Relaxed structures: I4/mmm Sr2ZnN2(001) on P4/nmm SnO(001)

5 cells of Sr2ZnN2(001) on 5 of SnO(001), with [210] along [120]; the film is strained by −1.1% and −1.1% in the plane and +0.7% along its normal. The learned potential PET-MAD placed the film on the substrate, for up to three pairs of terminations. DFT then relaxed up to 6 Å on each side of the interface, with the rest of the substrate held and the rest of the film rigid, and the same atoms of each slab alone.

The interface (40 N, 50 O, 50 Sn, 40 Sr and 20 Zn atoms), relaxed in r2SCAN+rVV10:
200
Lattice="3.7972 7.5945 0 -7.5945 3.7972 0 0 0 64" pbc="T T F"
Sn -3.802 1.901 7.695
Sn -0.005 1.901 7.695
Sn -3.802 5.698 7.695
Sn -0.005 5.698 7.695
Sn -3.802 9.496 7.695
O -0.006 0.004 8.857
O -1.905 1.902 8.858
O -3.803 3.801 8.857
O -0.006 3.801 8.857
O -5.702 5.699 8.858
O -1.905 5.699 8.858
O 1.892 5.699 8.858
O -3.803 7.598 8.857
O -0.006 7.598 8.857
O -1.905 9.496 8.858
Sn -5.7 3.8 10.01
Sn -1.903 3.8 10.01
Sn 1.894 3.8 10.01
Sn -1.903 7.598 10.01
Sn 1.894 7.598 10.01
Sn -3.797 1.899 12.601
Sn 0 1.899 12.601
Sn -3.797 5.696 12.601
Sn 0 5.696 12.601
Sn -3.797 9.493 12.601
O 0 0 13.753
O -1.899 1.899 13.753
O -3.797 3.797 13.753
O 0 3.797 13.753
O -5.696 5.696 13.753
O -1.899 5.696 13.753
O 1.899 5.696 13.753
O -3.797 7.594 13.753
O 0 7.594 13.753
O -1.899 9.493 13.753
Sn -5.696 3.797 14.905
Sn -1.899 3.797 14.905
Sn 1.899 3.797 14.905
Sn -1.899 7.594 14.905
Sn 1.899 7.594 14.905
Sn -3.797 1.899 17.372
Sn 0 1.899 17.372
Sn -3.797 5.696 17.372
Sn 0 5.696 17.372
Sn -3.797 9.493 17.372
O 0 0 18.523
O -1.899 1.899 18.523
O -3.797 3.797 18.523
O 0 3.797 18.523
O -5.696 5.696 18.523
O -1.899 5.696 18.523
O 1.899 5.696 18.523
O -3.797 7.594 18.523
O 0 7.594 18.523
O -1.899 9.493 18.523
Sn -5.696 3.797 19.675
Sn -1.899 3.797 19.675
Sn 1.899 3.797 19.675
Sn -1.899 7.594 19.675
Sn 1.899 7.594 19.675
Sn -3.797 1.899 22.142
Sn 0 1.899 22.142
Sn -3.797 5.696 22.142
Sn 0 5.696 22.142
Sn -3.797 9.493 22.142
O 0 0 23.294
O -1.899 1.899 23.294
O -3.797 3.797 23.294
O 0 3.797 23.294
O -5.696 5.696 23.294
O -1.899 5.696 23.294
O 1.899 5.696 23.294
O -3.797 7.594 23.294
O 0 7.594 23.294
O -1.899 9.493 23.294
Sn -5.696 3.797 24.446
Sn -1.899 3.797 24.446
Sn 1.899 3.797 24.446
Sn -1.899 7.594 24.446
Sn 1.899 7.594 24.446
Sn -3.799 1.901 26.93
Sn 0.01 1.887 26.925
Sn -3.8 5.683 26.927
Sn 0.006 5.69 26.887
Sn -3.785 9.491 26.929
O -1.894 1.895 28.103
O -3.795 3.793 28.141
O 0.022 3.793 28.073
O -5.693 5.69 28.135
O -1.892 5.674 28.071
O 1.903 5.705 28.075
O -3.792 7.586 28.105
O -0.011 7.588 28.073
O -1.895 9.488 28.142
O -3.794 11.386 28.132
Sn -5.694 3.793 29.246
Sn -1.871 3.799 29.227
Sn 1.897 3.811 29.226
Sn -1.887 7.565 29.228
Sn 1.883 7.583 29.225
Sr -0.362 3.012 32.723
Sr -2.618 6.046 32.723
Sr 0.418 8.302 32.726
Sr -4.922 9.064 32.726
Sr -5.667 3.757 32.824
N -3.001 3.374 33.087
N 0.027 5.657 33.065
N -5.284 6.425 33.087
N 3.056 7.94 33.087
N -2.255 8.686 33.088
Zn -3.007 3.372 34.899
Zn 0.028 5.656 34.882
Zn -5.282 6.417 34.899
Zn 3.065 7.939 34.899
Zn -2.255 8.692 34.9
N -3.008 3.377 36.725
N 0.029 5.655 36.709
N -5.287 6.415 36.725
N 3.067 7.934 36.725
N -2.249 8.693 36.725
Sr -0.349 2.997 36.903
Sr -5.666 3.757 36.915
Sr -2.629 6.034 36.903
Sr 0.408 8.313 36.903
Sr -4.907 9.074 36.903
Sr -3.008 3.377 39.264
Sr 0.029 5.655 39.264
Sr -5.287 6.415 39.264
Sr 3.067 7.934 39.264
Sr -2.249 8.693 39.264
N -0.35 2.996 39.472
N -5.666 3.756 39.472
N -2.628 6.034 39.472
N 0.409 8.312 39.472
N -4.907 9.072 39.472
Zn -0.35 2.997 41.3
Zn -5.667 3.757 41.3
Zn -2.629 6.035 41.3
Zn 0.409 8.313 41.3
Zn -4.907 9.073 41.3
N -0.349 2.997 43.127
N -5.665 3.757 43.127
N -2.627 6.035 43.127
N 0.41 8.314 43.127
N -4.906 9.073 43.127
Sr -3.007 3.378 43.334
Sr 0.03 5.656 43.334
Sr -5.286 6.415 43.334
Sr 3.068 7.934 43.334
Sr -2.248 8.694 43.334
Sr -0.35 2.997 45.698
Sr -5.666 3.757 45.698
Sr -2.628 6.035 45.698
Sr 0.409 8.313 45.698
Sr -4.907 9.073 45.698
N -3.008 3.376 45.906
N 0.03 5.654 45.906
N -5.287 6.414 45.906
N 3.067 7.932 45.906
N -2.249 8.692 45.906
Zn -3.008 3.377 47.734
Zn 0.029 5.655 47.734
Zn -5.287 6.415 47.734
Zn 3.067 7.934 47.734
Zn -2.249 8.693 47.734
N -3.007 3.377 49.562
N 0.031 5.655 49.562
N -5.285 6.415 49.562
N 3.068 7.934 49.562
N -2.248 8.693 49.562
Sr -0.349 2.998 49.769
Sr -5.665 3.757 49.769
Sr -2.628 6.036 49.769
Sr 0.41 8.314 49.769
Sr -4.906 9.074 49.769
Sr -3.012 3.376 52.128
Sr 0.026 5.655 52.128
Sr -5.29 6.414 52.128
Sr 3.064 7.933 52.128
Sr -2.252 8.692 52.128
N -0.352 2.994 52.317
N -5.668 3.754 52.317
N -2.63 6.032 52.317
N 0.408 8.311 52.317
N -4.909 9.07 52.317
Zn -0.348 2.997 54.141
Zn -5.664 3.756 54.141
Zn -2.627 6.035 54.141
Zn 0.411 8.313 54.141
Zn -4.905 9.072 54.141
N -0.345 2.996 55.961
N -5.661 3.756 55.961
N -2.623 6.034 55.961
N 0.415 8.312 55.961
N -4.901 9.072 55.961
Sr -3.001 3.378 56.267
Sr 0.036 5.656 56.267
Sr -5.28 6.415 56.267
Sr 3.074 7.934 56.267
Sr -2.242 8.694 56.267

The strained slab of I4/mmm Sr2ZnN2(001) alone (40 N, 40 Sr and 20 Zn atoms), relaxed in r2SCAN+rVV10:
100
Lattice="3.7972 7.5945 0 -7.5945 3.7972 0 0 0 38.4" pbc="T T F"
Sr -0.344 2.993 7.494
Sr -5.66 3.752 7.494
Sr -2.622 6.03 7.494
Sr 0.416 8.309 7.494
Sr -4.9 9.068 7.494
N -3.005 3.371 7.741
N 0.034 5.649 7.741
N -5.283 6.408 7.741
N 3.071 7.928 7.741
N -2.245 8.687 7.741
Zn -3.003 3.373 9.566
Zn 0.035 5.651 9.566
Zn -5.281 6.411 9.566
Zn 3.073 7.929 9.566
Zn -2.244 8.689 9.566
N -3.002 3.374 11.388
N 0.035 5.652 11.388
N -5.281 6.412 11.387
N 3.073 7.93 11.388
N -2.243 8.69 11.388
Sr -0.344 2.994 11.6
Sr -5.66 3.754 11.6
Sr -2.622 6.032 11.6
Sr 0.415 8.311 11.6
Sr -4.901 9.07 11.6
Sr -3.002 3.375 13.945
Sr 0.036 5.654 13.945
Sr -5.28 6.413 13.945
Sr 3.074 7.932 13.945
Sr -2.242 8.691 13.945
N -0.344 2.994 14.153
N -5.66 3.754 14.153
N -2.622 6.032 14.153
N 0.416 8.31 14.153
N -4.9 9.07 14.153
Zn -0.344 2.995 15.981
Zn -5.66 3.755 15.981
Zn -2.622 6.033 15.981
Zn 0.416 8.312 15.981
Zn -4.901 9.071 15.981
N -0.342 2.995 17.809
N -5.659 3.755 17.809
N -2.621 6.033 17.809
N 0.417 8.312 17.809
N -4.899 9.071 17.809
Sr -3.001 3.376 18.016
Sr 0.037 5.654 18.016
Sr -5.279 6.414 18.016
Sr 3.075 7.933 18.016
Sr -2.241 8.692 18.016
Sr -0.344 2.995 20.38
Sr -5.66 3.755 20.38
Sr -2.622 6.033 20.38
Sr 0.416 8.312 20.38
Sr -4.9 9.071 20.38
N -3.002 3.374 20.588
N 0.036 5.652 20.588
N -5.28 6.412 20.588
N 3.074 7.931 20.588
N -2.242 8.69 20.588
Zn -3.002 3.375 22.416
Zn 0.036 5.654 22.416
Zn -5.28 6.413 22.416
Zn 3.074 7.932 22.416
Zn -2.243 8.691 22.416
N -3.001 3.375 24.244
N 0.037 5.654 24.244
N -5.279 6.413 24.244
N 3.075 7.932 24.244
N -2.241 8.691 24.244
Sr -0.343 2.996 24.451
Sr -5.659 3.756 24.451
Sr -2.621 6.034 24.451
Sr 0.417 8.312 24.451
Sr -4.899 9.072 24.451
Sr -3.005 3.374 26.809
Sr 0.032 5.653 26.809
Sr -5.284 6.412 26.809
Sr 3.07 7.931 26.809
Sr -2.246 8.691 26.809
N -0.345 2.993 26.999
N -5.662 3.752 26.999
N -2.624 6.03 26.999
N 0.414 8.309 26.999
N -4.902 9.068 26.999
Zn -0.342 2.995 28.823
Zn -5.658 3.754 28.823
Zn -2.62 6.033 28.823
Zn 0.418 8.311 28.823
Zn -4.899 9.07 28.823
N -0.338 2.994 30.642
N -5.654 3.754 30.642
N -2.616 6.032 30.642
N 0.421 8.31 30.642
N -4.895 9.07 30.642
Sr -2.995 3.376 30.949
Sr 0.043 5.654 30.949
Sr -5.273 6.413 30.949
Sr 3.081 7.932 30.949
Sr -2.235 8.692 30.949
